Relaxed structures from a DFT study of these cases:
- a single Ir adatom on bare β-Mo2N(001)
- a 2-atom Ir cluster on bare β-Mo2N(001)
- a 3-atom Ir cluster on bare β-Mo2N(001)
- a 4-atom Ir cluster on bare β-Mo2N(001)
- a 5-atom Ir cluster on bare β-Mo2N(001)
- a 6-atom Ir cluster on bare β-Mo2N(001)

They can include metastable forms and reference structures, such as a clean host or a free molecule. Learned potentials proposed many of the starting structures, and made any amorphous part.

A slab (Ir4Mo64N32), relaxed in PBEsol with the first 48 atoms held:
100
Lattice="12.0144 0 0 0 12.0144 0 0 0 24.9" pbc="T T F"
Mo 3.004 0 2
Mo 9.011 0 2
Mo 0 3.004 2
Mo 6.007 3.004 2
Mo 3.004 6.007 2
Mo 9.011 6.007 2
Mo 0 9.011 2
Mo 6.007 9.011 2
N 4.505 1.502 2.11
N 10.513 1.502 2.11
N 1.502 4.505 2.11
N 7.509 4.505 2.11
N 4.505 7.509 2.11
N 10.513 7.509 2.11
N 1.502 10.513 2.11
N 7.509 10.513 2.11
Mo 0 0 2.221
Mo 6.007 0 2.221
Mo 3.004 3.004 2.221
Mo 9.011 3.004 2.221
Mo 0 6.007 2.221
Mo 6.007 6.007 2.221
Mo 3.004 9.011 2.221
Mo 9.011 9.011 2.221
Mo 1.502 1.502 3.975
Mo 7.509 1.502 3.975
Mo 4.505 4.505 3.975
Mo 10.513 4.505 3.975
Mo 1.502 7.509 3.975
Mo 7.509 7.509 3.975
Mo 4.505 10.513 3.975
Mo 10.513 10.513 3.975
N 3.004 0 4.085
N 9.011 0 4.085
N 0 3.004 4.085
N 6.007 3.004 4.085
N 3.004 6.007 4.085
N 9.011 6.007 4.085
N 0 9.011 4.085
N 6.007 9.011 4.085
Mo 4.505 1.502 4.196
Mo 10.513 1.502 4.196
Mo 1.502 4.505 4.196
Mo 7.509 4.505 4.196
Mo 4.505 7.509 4.196
Mo 10.513 7.509 4.196
Mo 1.502 10.513 4.196
Mo 7.509 10.513 4.196
N 4.468 4.534 6.023
N 10.51 4.509 6.048
N 1.492 7.523 6.044
N 7.525 7.493 6.045
Mo 5.97 0.046 6.144
N 1.491 1.498 6.06
N 7.481 1.52 6.132
Mo 2.957 3.044 6.088
Mo 0.003 6.013 6.121
Mo 5.995 6.012 6.141
Mo 9.079 8.971 6.143
N 4.515 10.494 6.052
N 10.522 10.504 6.076
Mo 0.032 3.045 6.234
Mo 8.997 3.03 6.159
Mo 2.98 6.037 6.24
Mo 9.061 6.043 6.246
Mo 5.966 8.938 6.214
Mo 3.01 9.01 6.153
Mo 11.998 8.976 6.248
Mo 0.014 11.998 6.173
Mo 2.968 11.962 6.21
Mo 9.046 12.005 6.213
Mo 6.036 3.094 6.278
Mo 1.494 4.516 7.932
Mo 4.523 7.526 7.947
Mo 10.543 7.489 7.946
Mo 10.556 1.429 8.04
Mo 10.598 4.531 8.014
Mo 4.609 4.57 8.029
Mo 7.529 4.579 8.049
Mo 1.481 7.491 8.008
Mo 7.521 7.552 8.011
Mo 7.605 10.396 7.969
Mo 1.567 10.566 8.049
Mo 1.513 1.402 8.064
Mo 4.206 1.544 8.117
Mo 4.356 10.382 8.051
Mo 10.442 10.572 8.089
N 6.058 11.644 8.096
Mo 7.928 1.585 8.167
N 2.919 3.12 8.205
N 9.186 3.135 8.317
N 0.028 6.02 8.335
N 6.03 6.095 8.289
N 2.926 8.898 8.333
N 9.123 8.9 8.319
N 0.013 11.972 8.318
Ir 6.062 2.829 9.199
Ir 3.287 0.013 9.71
Ir 8.719 11.934 9.676
Ir 5.968 0.35 9.84

A slab (Ir4Mo64N32), relaxed in PBEsol with the first 48 atoms held:
100
Lattice="12.0144 0 0 0 12.0144 0 0 0 24.9" pbc="T T F"
Mo 3.004 0 2
Mo 9.011 0 2
Mo 0 3.004 2
Mo 6.007 3.004 2
Mo 3.004 6.007 2
Mo 9.011 6.007 2
Mo 0 9.011 2
Mo 6.007 9.011 2
N 4.505 1.502 2.11
N 10.513 1.502 2.11
N 1.502 4.505 2.11
N 7.509 4.505 2.11
N 4.505 7.509 2.11
N 10.513 7.509 2.11
N 1.502 10.513 2.11
N 7.509 10.513 2.11
Mo 0 0 2.221
Mo 6.007 0 2.221
Mo 3.004 3.004 2.221
Mo 9.011 3.004 2.221
Mo 0 6.007 2.221
Mo 6.007 6.007 2.221
Mo 3.004 9.011 2.221
Mo 9.011 9.011 2.221
Mo 1.502 1.502 3.975
Mo 7.509 1.502 3.975
Mo 4.505 4.505 3.975
Mo 10.513 4.505 3.975
Mo 1.502 7.509 3.975
Mo 7.509 7.509 3.975
Mo 4.505 10.513 3.975
Mo 10.513 10.513 3.975
N 3.004 0 4.085
N 9.011 0 4.085
N 0 3.004 4.085
N 6.007 3.004 4.085
N 3.004 6.007 4.085
N 9.011 6.007 4.085
N 0 9.011 4.085
N 6.007 9.011 4.085
Mo 4.505 1.502 4.196
Mo 10.513 1.502 4.196
Mo 1.502 4.505 4.196
Mo 7.509 4.505 4.196
Mo 4.505 7.509 4.196
Mo 10.513 7.509 4.196
Mo 1.502 10.513 4.196
Mo 7.509 10.513 4.196
Mo 9.042 2.973 5.994
N 1.501 7.507 6.049
N 4.508 10.514 6.049
Mo 0.048 11.967 6.004
N 1.506 1.504 6.053
N 7.495 1.51 6.098
N 4.487 4.523 6.056
N 10.504 4.519 6.099
Mo 5.954 6.061 6.143
N 7.492 7.528 6.056
Mo 3.008 9.007 6.13
N 10.511 10.508 6.053
Mo 2.987 3.003 6.179
Mo 0.067 3.078 6.223
Mo 0.006 5.995 6.173
Mo 9.011 9.028 6.179
Mo 8.937 11.948 6.223
Mo 6.02 12.009 6.174
Mo 5.961 3 6.255
Mo 3.004 6.032 6.255
Mo 9.015 6.053 6.255
Mo 0.004 9.003 6.255
Mo 5.982 9.01 6.255
Mo 3.012 12.011 6.255
N 8.771 3.24 7.936
Mo 7.416 4.599 7.889
Mo 4.471 7.544 7.949
Mo 1.516 10.499 7.916
Mo 10.64 1.376 8.013
Mo 4.519 1.529 7.956
Mo 4.503 4.543 8.023
Mo 1.486 7.522 8.018
Mo 7.472 7.511 8.023
Mo 10.486 7.496 7.956
Mo 4.492 10.528 8.018
Mo 7.489 1.387 8.12
Mo 1.49 1.636 8.088
Mo 1.43 4.438 8.062
Mo 10.628 4.524 8.12
Mo 10.378 10.524 8.088
Mo 7.576 10.584 8.062
N 0.09 11.924 8.081
N 3.065 3.037 8.32
N 0.017 6.073 8.34
N 8.977 8.95 8.32
N 3.003 9.011 8.315
N 5.94 11.996 8.341
N 5.905 6.109 8.351
Ir 9.271 0.163 9.709
Ir 11.853 2.743 9.711
Ir 9.239 2.779 9.771
Ir 10.545 1.468 11.394

A slab (Ir4Mo64N32), relaxed in PBEsol with the first 48 atoms held:
100
Lattice="12.0144 0 0 0 12.0144 0 0 0 24.9" pbc="T T F"
Mo 3.004 0 2
Mo 9.011 0 2
Mo 0 3.004 2
Mo 6.007 3.004 2
Mo 3.004 6.007 2
Mo 9.011 6.007 2
Mo 0 9.011 2
Mo 6.007 9.011 2
N 4.505 1.502 2.11
N 10.513 1.502 2.11
N 1.502 4.505 2.11
N 7.509 4.505 2.11
N 4.505 7.509 2.11
N 10.513 7.509 2.11
N 1.502 10.513 2.11
N 7.509 10.513 2.11
Mo 0 0 2.221
Mo 6.007 0 2.221
Mo 3.004 3.004 2.221
Mo 9.011 3.004 2.221
Mo 0 6.007 2.221
Mo 6.007 6.007 2.221
Mo 3.004 9.011 2.221
Mo 9.011 9.011 2.221
Mo 1.502 1.502 3.975
Mo 7.509 1.502 3.975
Mo 4.505 4.505 3.975
Mo 10.513 4.505 3.975
Mo 1.502 7.509 3.975
Mo 7.509 7.509 3.975
Mo 4.505 10.513 3.975
Mo 10.513 10.513 3.975
N 3.004 0 4.085
N 9.011 0 4.085
N 0 3.004 4.085
N 6.007 3.004 4.085
N 3.004 6.007 4.085
N 9.011 6.007 4.085
N 0 9.011 4.085
N 6.007 9.011 4.085
Mo 4.505 1.502 4.196
Mo 10.513 1.502 4.196
Mo 1.502 4.505 4.196
Mo 7.509 4.505 4.196
Mo 4.505 7.509 4.196
Mo 10.513 7.509 4.196
Mo 1.502 10.513 4.196
Mo 7.509 10.513 4.196
Mo 5.995 0.001 5.847
N 1.496 1.514 6.048
N 1.516 7.499 6.048
N 4.483 10.524 6.049
N 7.514 1.486 6.092
Mo 2.987 3.038 6.144
N 4.499 4.506 6.079
N 10.519 4.512 6.051
Mo 0.02 6.001 6.13
N 7.505 7.508 6.076
Mo 9.067 8.954 6.138
N 10.527 10.504 6.052
Mo 9.098 0.087 6.243
Mo 6.015 3.034 6.216
Mo 9.023 3.015 6.16
Mo 6.002 6.005 6.188
Mo 5.917 8.937 6.207
Mo 3.011 9.008 6.174
Mo 0.002 12.011 6.151
Mo 2.951 11.968 6.237
Mo 0.04 3.031 6.259
Mo 2.994 5.983 6.276
Mo 9.023 6.029 6.267
Mo 0.019 9 6.257
N 5.956 11.941 7.814
Mo 10.523 7.488 7.944
Mo 7.455 10.452 7.925
Mo 1.552 1.503 8.015
Mo 4.606 1.488 7.955
Mo 1.504 4.51 7.951
Mo 7.453 4.53 8.003
Mo 10.531 4.545 8.017
Mo 1.491 7.488 8.015
Mo 4.564 7.544 8.032
Mo 1.523 10.522 7.957
Mo 10.438 10.56 8.044
Mo 10.531 1.449 8.051
Mo 7.606 1.774 8.129
Mo 4.547 4.393 8.075
Mo 7.409 7.639 8.082
Mo 4.493 10.368 8.087
N 2.957 3.024 8.303
N 9.107 3.126 8.318
N 0.023 6.001 8.328
N 5.992 6.006 8.311
N 9.098 8.925 8.26
N 2.928 8.953 8.336
N 0.058 12.001 8.275
Ir 8.699 0.002 9.425
Ir 6.128 9.7 9.792
Ir 5.968 2.016 9.878
Ir 6.818 11.882 10.887

A slab (Ir4Mo64N32), relaxed in PBEsol with the first 48 atoms held:
100
Lattice="12.0144 0 0 0 12.0144 0 0 0 24.9" pbc="T T F"
Mo 3.004 0 2
Mo 9.011 0 2
Mo 0 3.004 2
Mo 6.007 3.004 2
Mo 3.004 6.007 2
Mo 9.011 6.007 2
Mo 0 9.011 2
Mo 6.007 9.011 2
N 4.505 1.502 2.11
N 10.513 1.502 2.11
N 1.502 4.505 2.11
N 7.509 4.505 2.11
N 4.505 7.509 2.11
N 10.513 7.509 2.11
N 1.502 10.513 2.11
N 7.509 10.513 2.11
Mo 0 0 2.221
Mo 6.007 0 2.221
Mo 3.004 3.004 2.221
Mo 9.011 3.004 2.221
Mo 0 6.007 2.221
Mo 6.007 6.007 2.221
Mo 3.004 9.011 2.221
Mo 9.011 9.011 2.221
Mo 1.502 1.502 3.975
Mo 7.509 1.502 3.975
Mo 4.505 4.505 3.975
Mo 10.513 4.505 3.975
Mo 1.502 7.509 3.975
Mo 7.509 7.509 3.975
Mo 4.505 10.513 3.975
Mo 10.513 10.513 3.975
N 3.004 0 4.085
N 9.011 0 4.085
N 0 3.004 4.085
N 6.007 3.004 4.085
N 3.004 6.007 4.085
N 9.011 6.007 4.085
N 0 9.011 4.085
N 6.007 9.011 4.085
Mo 4.505 1.502 4.196
Mo 10.513 1.502 4.196
Mo 1.502 4.505 4.196
Mo 7.509 4.505 4.196
Mo 4.505 7.509 4.196
Mo 10.513 7.509 4.196
Mo 1.502 10.513 4.196
Mo 7.509 10.513 4.196
N 7.518 1.492 6.043
N 7.502 7.529 6.035
N 4.525 10.506 6.035
N 10.503 10.522 6.043
N 4.524 4.489 6.061
Mo 6.022 6.016 6.128
Mo 3.141 6.145 6.135
N 1.485 7.527 6.061
Mo 3.012 9.025 6.128
Mo 8.986 9.03 6.11
Mo 6.027 11.99 6.11
Mo 12.012 0.011 6.192
N 1.511 1.496 6.194
Mo 3.089 2.878 6.215
Mo 11.949 2.939 6.17
Mo 6.018 3.01 6.232
Mo 9.022 3.002 6.192
N 10.507 4.515 6.194
Mo 8.971 6.03 6.245
Mo 11.889 6.093 6.215
Mo 0.007 9.022 6.232
Mo 6.042 9.045 6.238
Mo 3.026 11.975 6.245
Mo 8.983 11.987 6.257
Mo 1.721 4.726 7.645
Mo 7.394 4.481 7.94
Mo 1.477 10.398 7.94
Mo 7.499 10.503 7.937
Mo 10.458 1.448 8.032
Mo 7.451 1.489 8.011
Mo 4.434 7.438 7.999
Mo 7.484 7.543 8.005
Mo 4.539 10.488 8.005
Mo 10.499 10.455 8.011
Mo 4.492 1.379 8.09
Mo 4.521 4.647 8.075
Mo 1.643 7.524 8.076
Mo 10.39 7.495 8.091
Mo 1.558 1.113 8.264
N 8.848 2.934 8.347
Mo 10.124 4.561 8.264
N 6.063 6.067 8.308
N 8.958 9.04 8.299
N 3.063 9.066 8.308
N 11.945 11.852 8.347
N 6.036 11.962 8.299
Ir 0.142 3.145 8.764
N 3.115 1.233 9.438
Ir 2.876 3.209 9.36
Ir 0.205 5.879 9.361
N 10.243 6.119 9.438
Ir 2.748 5.751 9.748

A slab (Ir4Mo64N32, net moment 1.1 μB), relaxed in r2SCAN+rVV10 with the first 48 atoms held:
100
Lattice="12.0144 0 0 0 12.0144 0 0 0 24.9" pbc="T T F"
Mo 3.004 0 2
Mo 9.011 0 2
Mo 0 3.004 2
Mo 6.007 3.004 2
Mo 3.004 6.007 2
Mo 9.011 6.007 2
Mo 0 9.011 2
Mo 6.007 9.011 2
N 4.505 1.502 2.11
N 10.513 1.502 2.11
N 1.502 4.505 2.11
N 7.509 4.505 2.11
N 4.505 7.509 2.11
N 10.513 7.509 2.11
N 1.502 10.513 2.11
N 7.509 10.513 2.11
Mo 0 0 2.221
Mo 6.007 0 2.221
Mo 3.004 3.004 2.221
Mo 9.011 3.004 2.221
Mo 0 6.007 2.221
Mo 6.007 6.007 2.221
Mo 3.004 9.011 2.221
Mo 9.011 9.011 2.221
Mo 1.502 1.502 3.975
Mo 7.509 1.502 3.975
Mo 4.505 4.505 3.975
Mo 10.513 4.505 3.975
Mo 1.502 7.509 3.975
Mo 7.509 7.509 3.975
Mo 4.505 10.513 3.975
Mo 10.513 10.513 3.975
N 3.004 0 4.085
N 9.011 0 4.085
N 0 3.004 4.085
N 6.007 3.004 4.085
N 3.004 6.007 4.085
N 9.011 6.007 4.085
N 0 9.011 4.085
N 6.007 9.011 4.085
Mo 4.505 1.502 4.196
Mo 10.513 1.502 4.196
Mo 1.502 4.505 4.196
Mo 7.509 4.505 4.196
Mo 4.505 7.509 4.196
Mo 10.513 7.509 4.196
Mo 1.502 10.513 4.196
Mo 7.509 10.513 4.196
N 1.475 1.524 6.053
N 7.519 1.529 6.06
N 4.488 4.521 6.058
N 10.511 4.511 6.06
Mo 12.012 6.008 6.13
N 1.506 7.52 6.058
N 7.521 7.492 6.054
Mo 9.044 8.963 6.099
N 10.508 10.512 6.073
Mo 6.019 12.001 6.08
Mo 12.007 0 6.183
Mo 9.079 0.085 6.244
Mo 2.95 3.034 6.156
Mo 9.029 2.991 6.175
Mo 6.056 3.08 6.232
Mo 6.028 5.998 6.16
Mo 2.985 9.039 6.187
Mo 6.017 8.979 6.243
N 4.506 10.551 6.184
Mo 12.01 3.048 6.279
Mo 2.938 5.958 6.257
Mo 9.032 6.012 6.269
Mo 11.98 8.967 6.269
Mo 2.949 0.013 6.357
N 6.029 0.463 8.042
Mo 10.48 1.466 8.043
Mo 4.529 1.741 7.997
Mo 1.48 4.532 7.96
Mo 4.492 4.483 8.034
Mo 7.495 4.499 7.963
Mo 10.525 4.555 8.038
Mo 1.445 7.434 8.036
Mo 10.521 7.507 7.952
Mo 1.497 1.461 8.072
Mo 7.692 1.667 8.092
Mo 4.534 7.431 8.066
Mo 7.429 7.512 8.094
Mo 1.435 10.498 8.08
Mo 10.451 10.623 8.096
N 9.11 8.912 8.25
Mo 4.487 9.988 8.229
Mo 7.533 10.241 8.183
N 11.995 0.017 8.337
N 2.874 3.11 8.349
N 6.017 5.919 8.327
N 9.128 3.142 8.394
N 11.988 5.992 8.385
N 2.837 8.824 8.356
Ir 3.286 11.925 9.208
Ir 8.674 11.93 9.609
Ir 6.087 8.966 9.811
Ir 5.897 11.616 9.751

A slab (Ir4Mo64N32), relaxed in RPBE with the first 48 atoms held:
100
Lattice="12.0144 0 0 0 12.0144 0 0 0 24.9" pbc="T T F"
Mo 3.004 0 2
Mo 9.011 0 2
Mo 0 3.004 2
Mo 6.007 3.004 2
Mo 3.004 6.007 2
Mo 9.011 6.007 2
Mo 0 9.011 2
Mo 6.007 9.011 2
N 4.505 1.502 2.11
N 10.513 1.502 2.11
N 1.502 4.505 2.11
N 7.509 4.505 2.11
N 4.505 7.509 2.11
N 10.513 7.509 2.11
N 1.502 10.513 2.11
N 7.509 10.513 2.11
Mo 0 0 2.221
Mo 6.007 0 2.221
Mo 3.004 3.004 2.221
Mo 9.011 3.004 2.221
Mo 0 6.007 2.221
Mo 6.007 6.007 2.221
Mo 3.004 9.011 2.221
Mo 9.011 9.011 2.221
Mo 1.502 1.502 3.975
Mo 7.509 1.502 3.975
Mo 4.505 4.505 3.975
Mo 10.513 4.505 3.975
Mo 1.502 7.509 3.975
Mo 7.509 7.509 3.975
Mo 4.505 10.513 3.975
Mo 10.513 10.513 3.975
N 3.004 0 4.085
N 9.011 0 4.085
N 0 3.004 4.085
N 6.007 3.004 4.085
N 3.004 6.007 4.085
N 9.011 6.007 4.085
N 0 9.011 4.085
N 6.007 9.011 4.085
Mo 4.505 1.502 4.196
Mo 10.513 1.502 4.196
Mo 1.502 4.505 4.196
Mo 7.509 4.505 4.196
Mo 4.505 7.509 4.196
Mo 10.513 7.509 4.196
Mo 1.502 10.513 4.196
Mo 7.509 10.513 4.196
N 1.492 1.51 6.146
N 7.501 1.522 6.113
N 4.485 4.518 6.106
N 10.511 4.503 6.106
N 1.499 7.513 6.107
N 7.515 7.502 6.114
N 10.512 10.52 6.133
Mo 2.948 3.03 6.242
Mo 9.007 2.988 6.236
Mo 6.012 6.018 6.233
Mo 12.011 6.008 6.204
Mo 3.001 9.011 6.227
Mo 9.045 8.973 6.22
N 4.509 10.524 6.163
Mo 6.061 11.99 6.193
Mo 0.003 0.003 6.273
Mo 9.054 0.058 6.296
Mo 0.007 3.034 6.333
Mo 6.035 3.074 6.306
Mo 2.959 5.975 6.316
Mo 9.027 6.002 6.326
Mo 5.981 8.971 6.273
Mo 11.982 8.977 6.321
Mo 2.972 12.01 6.301
Mo 4.404 1.562 8.099
Mo 1.483 4.531 8.061
Mo 4.504 4.492 8.109
Mo 7.496 4.497 8.056
Mo 10.535 4.535 8.107
Mo 1.467 7.493 8.108
Mo 10.532 7.516 8.057
N 5.944 0.267 8.211
Mo 1.589 1.457 8.197
Mo 10.468 1.452 8.176
Mo 7.647 1.596 8.169
Mo 4.588 7.564 8.177
Mo 7.439 7.562 8.169
Mo 4.355 10.353 8.217
Mo 1.595 10.611 8.181
Mo 10.409 10.612 8.187
Mo 7.553 10.357 8.27
N 12.009 0.009 8.44
N 6.023 5.939 8.424
N 2.907 8.902 8.444
N 9.091 8.929 8.42
N 2.918 3.124 8.481
N 9.083 3.107 8.472
N 12.005 6.014 8.481
Ir 8.705 11.967 9.841
Ir 5.97 9.018 9.865
Ir 3.252 12.004 9.865
Ir 5.973 11.649 10.051

A slab (Ir4Mo64N32, net moment 0.3 μB), relaxed in r2SCAN+rVV10 with the first 48 atoms held:
100
Lattice="12.0144 0 0 0 12.0144 0 0 0 24.9" pbc="T T F"
Mo 3.004 0 2
Mo 9.011 0 2
Mo 0 3.004 2
Mo 6.007 3.004 2
Mo 3.004 6.007 2
Mo 9.011 6.007 2
Mo 0 9.011 2
Mo 6.007 9.011 2
N 4.505 1.502 2.11
N 10.513 1.502 2.11
N 1.502 4.505 2.11
N 7.509 4.505 2.11
N 4.505 7.509 2.11
N 10.513 7.509 2.11
N 1.502 10.513 2.11
N 7.509 10.513 2.11
Mo 0 0 2.221
Mo 6.007 0 2.221
Mo 3.004 3.004 2.221
Mo 9.011 3.004 2.221
Mo 0 6.007 2.221
Mo 6.007 6.007 2.221
Mo 3.004 9.011 2.221
Mo 9.011 9.011 2.221
Mo 1.502 1.502 3.975
Mo 7.509 1.502 3.975
Mo 4.505 4.505 3.975
Mo 10.513 4.505 3.975
Mo 1.502 7.509 3.975
Mo 7.509 7.509 3.975
Mo 4.505 10.513 3.975
Mo 10.513 10.513 3.975
N 3.004 0 4.085
N 9.011 0 4.085
N 0 3.004 4.085
N 6.007 3.004 4.085
N 3.004 6.007 4.085
N 9.011 6.007 4.085
N 0 9.011 4.085
N 6.007 9.011 4.085
Mo 4.505 1.502 4.196
Mo 10.513 1.502 4.196
Mo 1.502 4.505 4.196
Mo 7.509 4.505 4.196
Mo 4.505 7.509 4.196
Mo 10.513 7.509 4.196
Mo 1.502 10.513 4.196
Mo 7.509 10.513 4.196
Mo 9.037 2.978 5.94
Mo 0.045 11.969 5.978
N 1.501 1.496 6.071
N 7.499 1.51 6.115
N 4.487 4.516 6.073
N 10.501 4.512 6.117
N 1.5 7.503 6.063
N 7.495 7.525 6.072
Mo 3.011 9.005 6.148
N 4.508 10.511 6.064
N 10.515 10.511 6.071
Mo 2.982 2.999 6.2
Mo 0.082 3.09 6.249
Mo 0.007 5.995 6.19
Mo 5.967 6.048 6.162
Mo 9.016 9.033 6.202
Mo 8.924 11.932 6.249
Mo 6.021 12.008 6.194
Mo 5.972 3.002 6.289
Mo 3.017 6.038 6.289
Mo 9.009 6.039 6.289
Mo 0.008 9.006 6.285
Mo 5.976 8.997 6.289
Mo 3.007 12.006 6.287
N 8.829 3.175 7.918
Mo 7.458 4.555 7.926
Mo 1.501 10.512 7.935
Mo 10.613 1.402 8.035
Mo 4.52 1.532 7.975
Mo 1.485 7.527 8.046
Mo 4.476 7.538 7.973
Mo 10.483 7.494 7.974
Mo 4.488 10.527 8.046
Mo 7.488 1.372 8.147
Mo 1.496 1.669 8.128
Mo 1.433 4.449 8.08
Mo 4.523 4.54 8.054
Mo 10.643 4.524 8.149
Mo 7.473 7.492 8.054
Mo 10.345 10.516 8.129
Mo 7.566 10.581 8.081
N 0.068 11.945 8.063
N 3.079 3.052 8.369
N 0.024 6.082 8.386
N 5.925 6.089 8.391
N 8.962 8.934 8.371
N 3.002 9.012 8.355
N 5.929 11.987 8.389
Ir 9.281 0.165 9.749
Ir 11.854 2.733 9.751
Ir 9.221 2.804 9.813
Ir 10.519 1.494 11.444

A slab (Ir4Mo64N32), relaxed in RPBE with the first 48 atoms held:
100
Lattice="12.0144 0 0 0 12.0144 0 0 0 24.9" pbc="T T F"
Mo 3.004 0 2
Mo 9.011 0 2
Mo 0 3.004 2
Mo 6.007 3.004 2
Mo 3.004 6.007 2
Mo 9.011 6.007 2
Mo 0 9.011 2
Mo 6.007 9.011 2
N 4.505 1.502 2.11
N 10.513 1.502 2.11
N 1.502 4.505 2.11
N 7.509 4.505 2.11
N 4.505 7.509 2.11
N 10.513 7.509 2.11
N 1.502 10.513 2.11
N 7.509 10.513 2.11
Mo 0 0 2.221
Mo 6.007 0 2.221
Mo 3.004 3.004 2.221
Mo 9.011 3.004 2.221
Mo 0 6.007 2.221
Mo 6.007 6.007 2.221
Mo 3.004 9.011 2.221
Mo 9.011 9.011 2.221
Mo 1.502 1.502 3.975
Mo 7.509 1.502 3.975
Mo 4.505 4.505 3.975
Mo 10.513 4.505 3.975
Mo 1.502 7.509 3.975
Mo 7.509 7.509 3.975
Mo 4.505 10.513 3.975
Mo 10.513 10.513 3.975
N 3.004 0 4.085
N 9.011 0 4.085
N 0 3.004 4.085
N 6.007 3.004 4.085
N 3.004 6.007 4.085
N 9.011 6.007 4.085
N 0 9.011 4.085
N 6.007 9.011 4.085
Mo 4.505 1.502 4.196
Mo 10.513 1.502 4.196
Mo 1.502 4.505 4.196
Mo 7.509 4.505 4.196
Mo 4.505 7.509 4.196
Mo 10.513 7.509 4.196
Mo 1.502 10.513 4.196
Mo 7.509 10.513 4.196
Mo 9.011 3.004 5.966
N 1.506 1.502 6.115
N 4.494 4.511 6.121
N 1.502 7.501 6.12
N 7.504 7.521 6.121
N 4.513 10.512 6.12
N 10.512 10.508 6.115
Mo 0.038 11.977 6.116
N 7.505 1.511 6.159
N 10.503 4.509 6.159
Mo 5.983 6.031 6.219
Mo 3.018 8.997 6.229
Mo 2.983 2.993 6.276
Mo 5.994 3.012 6.35
Mo 0.068 3.075 6.29
Mo 0.006 5.992 6.267
Mo 3.024 6.034 6.341
Mo 9.003 6.021 6.35
Mo 0.009 9.007 6.345
Mo 5.981 8.99 6.341
Mo 9.021 9.032 6.276
Mo 8.94 11.947 6.29
Mo 3.008 12.005 6.345
Mo 6.023 12.008 6.267
N 8.926 3.088 7.991
Mo 1.512 10.502 8.044
Mo 4.505 1.518 8.075
Mo 4.525 4.53 8.126
Mo 7.503 4.511 8.058
Mo 1.504 7.528 8.125
Mo 4.495 7.52 8.067
Mo 7.484 7.489 8.126
Mo 10.496 7.51 8.075
Mo 4.487 10.511 8.126
Mo 7.487 1.364 8.221
Mo 10.561 1.453 8.181
Mo 1.436 1.64 8.205
Mo 1.443 4.442 8.178
Mo 10.65 4.527 8.221
Mo 7.573 10.571 8.178
Mo 10.374 10.579 8.205
N 0.081 11.933 8.245
N 3.064 3.03 8.468
N 5.965 6.05 8.486
N 0.033 6.088 8.492
N 3.019 8.995 8.482
N 8.985 8.951 8.468
N 5.926 11.982 8.492
Ir 9.238 0.175 9.912
Ir 11.84 2.777 9.912
Ir 9.155 2.86 9.968
Ir 10.43 1.585 11.663

A slab (Ir5Mo64N32), relaxed in PBEsol with the first 48 atoms held:
101
Lattice="12.0144 0 0 0 12.0144 0 0 0 24.9" pbc="T T F"
Mo 3.004 0 2
Mo 9.011 0 2
Mo 0 3.004 2
Mo 6.007 3.004 2
Mo 3.004 6.007 2
Mo 9.011 6.007 2
Mo 0 9.011 2
Mo 6.007 9.011 2
N 4.505 1.502 2.11
N 10.513 1.502 2.11
N 1.502 4.505 2.11
N 7.509 4.505 2.11
N 4.505 7.509 2.11
N 10.513 7.509 2.11
N 1.502 10.513 2.11
N 7.509 10.513 2.11
Mo 0 0 2.221
Mo 6.007 0 2.221
Mo 3.004 3.004 2.221
Mo 9.011 3.004 2.221
Mo 0 6.007 2.221
Mo 6.007 6.007 2.221
Mo 3.004 9.011 2.221
Mo 9.011 9.011 2.221
Mo 1.502 1.502 3.975
Mo 7.509 1.502 3.975
Mo 4.505 4.505 3.975
Mo 10.513 4.505 3.975
Mo 1.502 7.509 3.975
Mo 7.509 7.509 3.975
Mo 4.505 10.513 3.975
Mo 10.513 10.513 3.975
N 3.004 0 4.085
N 9.011 0 4.085
N 0 3.004 4.085
N 6.007 3.004 4.085
N 3.004 6.007 4.085
N 9.011 6.007 4.085
N 0 9.011 4.085
N 6.007 9.011 4.085
Mo 4.505 1.502 4.196
Mo 10.513 1.502 4.196
Mo 1.502 4.505 4.196
Mo 7.509 4.505 4.196
Mo 4.505 7.509 4.196
Mo 10.513 7.509 4.196
Mo 1.502 10.513 4.196
Mo 7.509 10.513 4.196
Mo 9.018 8.992 5.928
N 1.497 1.505 6.05
N 1.51 7.5 6.042
N 4.494 10.521 6.045
Mo 5.949 0.054 6.09
N 7.51 1.512 6.057
Mo 2.994 3.004 6.129
N 4.5 4.505 6.053
N 10.523 4.5 6.066
Mo 0.038 5.944 6.127
N 7.505 7.513 6.115
N 10.535 10.513 6.073
Mo 12.012 0 6.183
Mo 9.109 0.088 6.203
Mo 5.967 2.967 6.242
Mo 9.021 3.004 6.165
Mo 5.98 5.996 6.155
Mo 9 5.993 6.219
Mo 5.925 8.93 6.229
Mo 3.008 9.022 6.155
Mo 0.077 9.078 6.225
Mo 2.998 0.019 6.251
Mo 0.034 3.024 6.253
Mo 2.967 5.973 6.25
Mo 4.502 1.518 7.939
N 9.204 9.089 7.914
Mo 7.538 10.617 7.942
Mo 1.52 1.524 8.018
Mo 1.51 4.502 7.956
Mo 4.459 4.453 8.021
Mo 1.451 7.528 8.012
Mo 10.583 7.514 8.008
Mo 1.499 10.512 7.963
Mo 7.618 1.402 8.078
Mo 10.451 1.444 8.06
Mo 7.587 4.502 8.069
Mo 10.447 4.626 8.081
Mo 7.29 7.24 8.134
Mo 4.49 7.566 8.054
Mo 4.566 10.417 8.065
Mo 10.572 10.672 8.092
N 5.922 0.075 8.188
N 2.978 2.995 8.329
N 9.041 2.99 8.281
N 5.857 5.868 8.317
N 0.076 5.958 8.293
N 2.943 9.017 8.288
N 0.109 0.072 8.358
Ir 6.232 9.146 9.538
Ir 9.031 6.242 9.607
Ir 8.771 11.663 9.746
Ir 8.857 8.824 9.813
Ir 7.536 10.213 11.336
